Relaxed structures: Cmcm SrSn(010) on C2/c Bi2Se3O10(100)

8 cells of SrSn(010) on 3 of Bi2Se3O10(100), with [201] along [011]; the film is strained by +0.3% and −2.4% in the plane and +0.7% along its normal. The learned potential PET-MAD placed the film on the substrate, for up to three pairs of terminations. DFT then relaxed up to 6 Å on each side of the interface, with the rest of the substrate held and the rest of the film rigid, and the same atoms of each slab alone.

The strained slab of Cmcm SrSn(010) alone (32 Sn and 32 Sr atoms), relaxed in r2SCAN+rVV10:
64
Lattice="7.4169 8.0286 0 -14.8337 8.0286 0 0 0 22.4" pbc="T T F"
Sr -4.643 3.929 6.605
Sr -0.007 5.936 6.604
Sr -6.497 7.943 6.604
Sr 4.628 7.943 6.605
Sr -12.987 9.95 6.604
Sr -1.862 9.95 6.604
Sr -8.351 11.957 6.604
Sr -3.716 13.964 6.604
Sn -1.399 2.925 7.166
Sn -7.888 4.932 7.166
Sn 3.237 4.932 7.166
Sn -3.253 6.939 7.166
Sn -9.743 8.947 7.166
Sn 1.383 8.947 7.166
Sn -5.107 10.954 7.166
Sn -6.961 14.968 7.166
Sn -0.471 0.918 9.102
Sn -2.326 4.932 9.102
Sn -8.815 6.939 9.102
Sn 2.31 6.939 9.102
Sn -4.18 8.946 9.102
Sn -10.669 10.954 9.102
Sn 0.456 10.954 9.102
Sn -6.034 12.961 9.102
Sr 0.919 3.928 9.821
Sr -5.57 5.935 9.821
Sr -12.06 7.943 9.821
Sr -0.935 7.943 9.821
Sr -7.425 9.95 9.821
Sr 3.701 9.95 9.821
Sr -2.789 11.957 9.821
Sr -9.279 13.964 9.821
Sr -0.47 0.913 12.556
Sr -2.324 4.927 12.556
Sr -8.814 6.934 12.556
Sr 2.311 6.935 12.556
Sr -4.178 8.942 12.556
Sr -10.668 10.949 12.556
Sr 0.457 10.949 12.556
Sr -6.033 12.956 12.556
Sn 0.921 3.925 13.277
Sn -5.569 5.932 13.277
Sn -12.059 7.939 13.277
Sn -0.933 7.939 13.277
Sn -7.423 9.946 13.277
Sn 3.702 9.946 13.277
Sn -2.788 11.953 13.277
Sn -9.277 13.96 13.277
Sn -4.642 3.923 15.242
Sn -0.006 5.93 15.242
Sn -6.496 7.937 15.242
Sn 4.629 7.937 15.242
Sn -12.986 9.944 15.242
Sn -1.861 9.944 15.242
Sn -8.35 11.952 15.242
Sn -3.715 13.959 15.242
Sr -1.396 2.919 15.769
Sr -7.885 4.926 15.769
Sr 3.24 4.926 15.769
Sr -3.25 6.933 15.769
Sr -9.739 8.94 15.769
Sr 1.386 8.94 15.769
Sr -5.104 10.947 15.769
Sr -6.958 14.962 15.769
